Relaxed surfaces of BiCdO2Br (P4mm)

Miller indices refer to the conventional cell with roughly a = 3.9 Å, c = 6.5 Å. A slab's termination, or an adsorbate's site, needn't be the most stable one. Unless it was free, the lattice is the bulk crystal's, which may come from another functional.

A (001) slab (4 Bi, 4 Br, 4 Cd and 8 O atoms), relaxed in r2SCAN+rVV10 with the first 4 atoms held:
20
Lattice="5.6284 0 0 0 5.6284 0 0 0 27.774" pbc="T T F"
Bi 0 0 11.918
Bi 2.814 2.814 11.918
Br 2.814 0 13.887
Br 0 2.814 13.887
Br 2.814 0 7.261
Cd 2.814 0 9.726
Cd 0 2.814 9.912
O 1.409 1.405 10.866
O 4.22 1.405 10.866
O 1.409 4.223 10.866
O 4.22 4.223 10.866
Cd 2.814 0 16.447
Cd 0 2.814 16.502
O 1.42 1.394 17.521
O 4.208 1.394 17.521
O 1.42 4.234 17.521
O 4.208 4.234 17.521
Bi 0 0 18.58
Bi 2.814 2.814 18.58
Br 0 2.814 20.399

A (100) slab (8 Bi, 8 Br, 8 Cd and 16 O atoms), relaxed in r2SCAN+rVV10:
40
Lattice="3.9799 0 0 0 13.314 0 0 0 30.3795" pbc="T T F"
Br 1.99 2.688 6.949
Cd 1.99 5.119 7.758
O 0 5.996 7.807
O 1.99 13.305 9.028
Bi 0 1.026 9.088
Bi 0 7.464 9.31
O 1.99 6.571 9.529
Br 1.99 3.078 10.898
Cd 1.99 12.342 11.042
O 0 0.131 11.052
Br 1.99 9.78 11.339
Cd 1.99 5.617 11.528
O 0 6.661 11.456
O 1.99 0.138 13.017
Bi 0 1.198 13.051
Bi 0 7.841 13.332
O 1.99 6.797 13.406
O 0 0.147 15.003
Br 1.99 3.196 14.97
Cd 1.99 12.411 14.991
Cd 1.99 5.754 15.389
O 0 6.804 15.377
Br 1.99 9.853 15.409
O 1.99 0.14 16.974
Bi 0 1.184 17.047
Bi 0 7.855 17.328
O 1.99 6.795 17.362
O 0 0.004 18.924
Cd 1.99 12.274 18.851
Br 1.99 3.123 19.04
Cd 1.99 5.685 19.338
O 0 6.788 19.327
Br 1.99 9.735 19.481
O 1.99 13.228 20.85
Bi 0 0.807 21.069
Bi 0 7.683 21.291
O 1.99 6.648 21.352
Cd 1.99 11.776 22.621
O 0 12.653 22.572
Br 1.99 9.345 23.431

A (001) slab (2 Bi, 2 Br, 2 Cd and 4 O atoms), relaxed in r2SCAN+rVV10 with the first 4 atoms held:
10
Lattice="3.9799 0 0 0 3.9799 0 0 0 25.805" pbc="T T F"
O 1.99 0 10.861
O 0 1.99 10.861
Bi 0 0 11.918
Br 1.99 1.99 13.887
Br 1.99 1.99 7.219
Cd 1.99 1.99 9.725
Cd 1.99 1.99 16.398
O 1.99 0 17.543
O 0 1.99 17.543
Bi 0 0 18.511

A (101) slab (5 Bi, 5 Br, 5 Cd and 10 O atoms), relaxed in r2SCAN+rVV10 with the first 10 atoms held:
25
Lattice="3.9799 0 0 0 7.7559 0 0 0 29.9869" pbc="T T F"
Cd 1.99 1.737 11.974
O 0 2.631 12.509
Br 1.99 5.228 14.062
O 1.99 1.61 14.217
Bi 0 2.517 14.76
Cd 1.99 7.451 15.39
O 0 0.589 15.925
Br 1.99 3.186 17.478
O 1.99 7.324 17.633
Bi 0 0.475 18.175
Br 1.99 1.539 7.343
O 1.99 5.793 7.403
Bi 0 6.593 8.016
Cd 1.99 3.811 8.482
O 0 4.759 9.126
Br 1.99 7.26 10.659
O 1.99 3.659 10.787
Bi 0 4.555 11.358
Cd 1.99 5.413 18.772
O 0 6.295 19.336
Br 1.99 1.076 20.944
O 1.99 5.351 20.994
Bi 0 6.11 21.571
Cd 1.99 3.397 22.084
O 0 4.145 22.45

A (103) slab (6 Bi, 6 Br, 6 Cd and 12 O atoms), relaxed in r2SCAN+rVV10 with the first 10 atoms held:
30
Lattice="3.9799 0 0 0 13.67 0 0 0 25.3837" pbc="T T F"
Br 1.99 6.443 11.106
Cd 1.99 11.179 11.429
O 1.99 13.425 11.37
Bi 0 0.27 12.294
O 0 11.687 12.339
Br 1.99 2.966 13.044
O 1.99 9.949 13.308
Cd 1.99 7.703 13.368
Bi 0 10.464 14.232
O 0 8.211 14.277
Br 1.99 1.75 6.9
O 1.99 6.513 7.479
Cd 1.99 4.269 7.72
Bi 0 7.013 8.396
O 0 4.911 8.624
Br 1.99 9.817 9.233
Cd 1.99 1.097 9.5
O 1.99 3.341 9.761
O 0 1.521 10.446
Bi 0 3.771 10.611
Br 1.99 13.098 14.989
Cd 1.99 4.291 15.304
O 1.99 6.502 15.257
Bi 0 7.145 16.15
O 0 4.715 16.264
Br 1.99 9.481 16.908
Cd 1.99 0.887 17.112
O 1.99 3.143 17.243
O 0 1.389 17.791
Bi 0 3.493 18.06
